Relaxed structures: In0.5Al0.0625Ga0.4375As/AlAs0.4375Sb0.5625 on InP(001)

Each layer is strained to the substrate's lattice, and an alloy is one quasirandom cell.

A superlattice of the two layers (Al25As33Ga9In14Sb15), relaxed in r2SCAN:
96
Lattice="8.3226 0 0 0 8.3226 0 0 0 35.5268" pbc="T T T"
In 0.044 4.112 0.694
Ga 4.109 4.172 0.722
In 0.023 0.038 0.75
In 4.15 8.311 0.827
As 6.139 4.15 2.096
As 2.178 4.234 2.231
As 6.27 0.02 2.302
As 2.065 8.236 2.375
Ga 2.104 6.195 3.73
In 6.225 6.184 3.736
In 2.118 2.116 3.78
In 6.196 2.147 3.773
As 0.11 6.126 5.15
As 4.057 6.234 5.231
As 8.318 2.196 5.275
As 4.157 2.081 5.388
Ga 0.04 4.199 6.649
Ga 4.13 4.2 6.647
In 0.031 8.288 6.646
Ga 4.123 8.279 6.656
As 6.244 4.275 7.937
As 2.089 4.169 8.044
As 6.132 8.217 8.048
As 2.186 0.003 8.153
In 6.209 2.122 9.439
Ga 2.12 6.207 9.439
Al 6.209 6.207 9.427
Ga 2.124 2.127 9.451
As -0.001 6.234 10.697
As 0.111 2.087 10.828
As 4.166 6.125 10.825
As 4.058 2.201 10.948
In 0.026 4.209 12.339
In 0.055 8.273 12.313
In 4.123 8.285 12.309
Ga 4.124 4.208 12.363
As 6.143 4.176 13.761
As 6.248 8.318 13.786
As 2.17 4.289 13.853
As 2.092 8.202 13.927
In 2.097 2.102 15.296
In 6.225 2.079 15.317
In 6.211 6.254 15.35
Ga 2.118 6.228 15.364
As 0.102 6.249 16.784
As 0.01 2.077 16.856
As 4.149 2.058 16.895
As 4.064 6.259 16.875
Al 0.014 4.182 18.121
Al 4.151 4.148 18.173
Al 0.096 8.309 18.18
Al 4.058 0.012 18.255
As 2.049 0.029 19.679
Sb 2.061 4.144 19.718
Sb 6.265 4.156 19.726
Sb 6.265 8.321 19.712
Al 2.068 6.361 21.11
Al 1.996 1.975 21.197
Al 6.358 2.07 21.333
Al 6.242 6.244 21.294
As 0.07 2.057 22.727
Sb 4.123 2.061 22.751
Sb 0.062 6.251 22.782
Sb 4.087 6.258 22.778
Al 0.106 0.12 24.233
Al 0.12 4.029 24.211
Al 4.024 4.149 24.338
Al 4.04 0.008 24.365
Sb 6.277 0.036 25.736
Sb 6.275 4.123 25.74
As 2.028 0.035 25.76
As 2.027 4.12 25.762
Al 1.974 6.243 27.071
Al 2.058 2.074 27.171
Al 6.378 6.257 27.265
Al 6.245 2.062 27.366
As 4.093 2.05 28.596
As 0.053 2.056 28.627
As 0.077 6.271 28.639
Sb 4.116 6.256 28.624
Al 0.039 4.156 29.93
Al 0.108 0.014 30.046
Al 4.13 4.023 30.03
Al 4.034 0.124 30.117
Sb 6.279 4.097 31.523
As 2.053 0.062 31.572
Sb 6.249 0.055 31.55
Sb 2.048 4.126 31.584
Al 6.21 6.227 33.033
Al 2.102 6.359 32.962
Al 1.972 1.99 33.118
Al 6.365 2.085 33.222
Sb 0.016 6.264 34.514
As 0.045 2.049 34.614
Sb 4.13 2.128 34.639
Sb 4.133 6.195 34.609
